Relaxed point defects in LaNi2Zn3 (P6/mmm)

Each is one defect in a periodic cell, named by the atoms that it adds and removes. Nearby atoms may have rearranged, and its site needn't be the most stable one. Unless it was free, the lattice is the bulk crystal's, which may come from another functional.

One La vacancy (La7Ni16Zn24), relaxed in r2SCAN:
47
Lattice="-2.6326 4.5598 8.0615 2.6326 -4.5598 8.0615 10.5304 0 0" pbc="T T T"
La 5.265 0 0
Zn 2.621 -0.005 1.969
Zn 7.909 0.005 1.969
Ni 2.611 -1.532 4.031
Ni 7.918 -1.508 4.011
La 0 0 3.955
La 5.265 0 4.031
Ni 2.612 1.508 4.011
Ni 7.919 1.532 4.031
Zn 6.587 -2.277 6.035
Zn 9.22 -2.27 6.032
Zn 2.621 0 6.032
Zn 7.91 0 6.032
Zn 1.31 2.27 6.032
Zn 3.944 2.277 6.035
Zn 1.315 -2.278 6.088
Zn 3.939 -2.287 6.093
Zn -1.315 2.278 6.088
Zn 6.591 2.287 6.093
Ni 5.311 -3.014 8.061
Ni 10.485 -3.011 8.061
Ni 2.63 -1.467 8.061
Ni 7.899 -1.519 8.061
La 0 0 8.061
La 5.265 0 8.061
Ni 2.631 1.519 8.061
Ni 7.9 1.467 8.061
Ni 0.045 3.011 8.061
Ni 5.22 3.014 8.061
Zn 1.315 -2.278 10.035
Zn 3.939 -2.287 10.03
Zn -1.315 2.278 10.035
Zn 6.591 2.287 10.03
Zn 6.587 -2.277 10.088
Zn 9.22 -2.27 10.091
Zn 2.621 0 10.091
Zn 7.91 0 10.091
Zn 1.31 2.27 10.091
Zn 3.944 2.277 10.088
Ni 2.611 -1.532 12.092
Ni 7.918 -1.508 12.112
La 5.265 0 12.092
Ni 2.612 1.508 12.112
Ni 7.919 1.532 12.092
La 0 0 12.168
Zn 2.621 -0.005 14.154
Zn 7.909 0.005 14.154

One Ni vacancy (La8Ni15Zn24), relaxed in r2SCAN:
47
Lattice="-2.6326 4.5598 8.0615 2.6326 -4.5598 8.0615 10.5304 0 0" pbc="T T T"
La 5.265 0 0
Zn 2.628 -0.001 2.025
Zn 7.9 0.005 2.023
Ni 2.624 -1.525 4.046
Ni 7.895 -1.522 4.031
La 5.263 -0.001 4.044
La 10.529 -0.001 4.031
Ni 2.667 1.54 4.031
Ni 7.867 1.502 4.064
Zn 3.951 -2.284 6.041
Zn 9.219 -2.28 6.038
Zn 11.831 -2.289 6.025
Zn 2.63 0.004 6.041
Zn -1.317 2.28 6.049
Zn 1.313 2.277 6.037
Zn 6.586 -2.277 6.054
Zn 7.902 -0.004 6.066
Zn 3.954 2.282 6.054
Zn 6.58 2.285 6.066
La 2.632 -4.524 8.061
Ni 5.315 -3.072 8.061
Ni 10.483 -3.067 8.061
Ni 7.907 -1.523 8.061
La 0.03 -0.019 8.061
La 5.244 -0.012 8.061
Ni 7.911 1.527 8.061
Ni 2.63 1.579 8.061
Ni -0.008 3.035 8.061
Ni 5.268 3.049 8.061
Zn 3.951 -2.284 10.082
Zn 6.586 -2.277 10.069
Zn 9.219 -2.28 10.085
Zn 11.831 -2.289 10.098
Zn 2.63 0.004 10.082
Zn 7.902 -0.004 10.057
Zn -1.317 2.28 10.074
Zn 1.313 2.277 10.086
Zn 3.954 2.282 10.069
Zn 6.58 2.285 10.057
Ni 2.624 -1.525 12.077
Ni 7.895 -1.522 12.092
La 5.263 -0.001 12.079
La 10.529 -0.001 12.092
Ni 2.667 1.54 12.092
Ni 7.867 1.502 12.059
Zn 2.628 -0.001 14.098
Zn 7.9 0.005 14.1

One Zn vacancy (La8Ni16Zn23), relaxed in r2SCAN:
47
Lattice="-2.6326 4.5598 8.0615 2.6326 -4.5598 8.0615 10.5304 0 0" pbc="T T T"
La 0.054 0.001 0.029
La 5.212 -0.001 0.029
Zn 7.898 0 2.015
Ni 7.901 -1.504 4.03
La 0.054 0.001 4.002
La 5.212 -0.001 4.002
Ni 7.894 1.504 4.03
Ni 2.622 -1.669 4.06
Ni 2.643 1.669 4.06
Zn 3.949 -2.28 6.046
Zn 6.59 -2.279 6.022
Zn 9.214 -2.28 6.046
Zn 2.633 0 6.024
Zn 7.898 0 6.042
Zn 1.316 2.28 6.046
Zn 6.581 2.28 6.046
Zn 9.206 2.279 6.022
Zn 11.838 -2.281 6.071
Zn 3.957 2.281 6.071
Ni 5.276 -2.891 8.032
Ni -0.01 2.891 8.032
Ni 10.527 -3.056 8.063
Ni 2.649 -1.527 8.074
Ni 7.88 -1.535 8.067
La 5.268 0.011 8.054
La 10.527 -0.011 8.054
Ni 2.616 1.527 8.074
Ni 7.915 1.535 8.067
Ni 5.269 3.056 8.063
Zn 1.328 -2.291 10.077
Zn 3.993 -2.29 10.077
Zn 6.544 -2.289 10.077
Zn 9.202 -2.291 10.077
Zn 2.633 0 10.077
Zn 7.898 0 10.077
Zn -1.279 2.289 10.077
Zn 1.273 2.29 10.077
Zn 3.938 2.291 10.077
Zn 6.593 2.291 10.077
Ni 2.649 -1.527 12.08
Ni 7.88 -1.535 12.087
La 5.268 0.011 12.1
La 10.527 -0.011 12.1
Ni 2.616 1.527 12.08
Ni 7.915 1.535 12.087
Zn 2.633 0 14.129
Zn 7.898 0 14.111
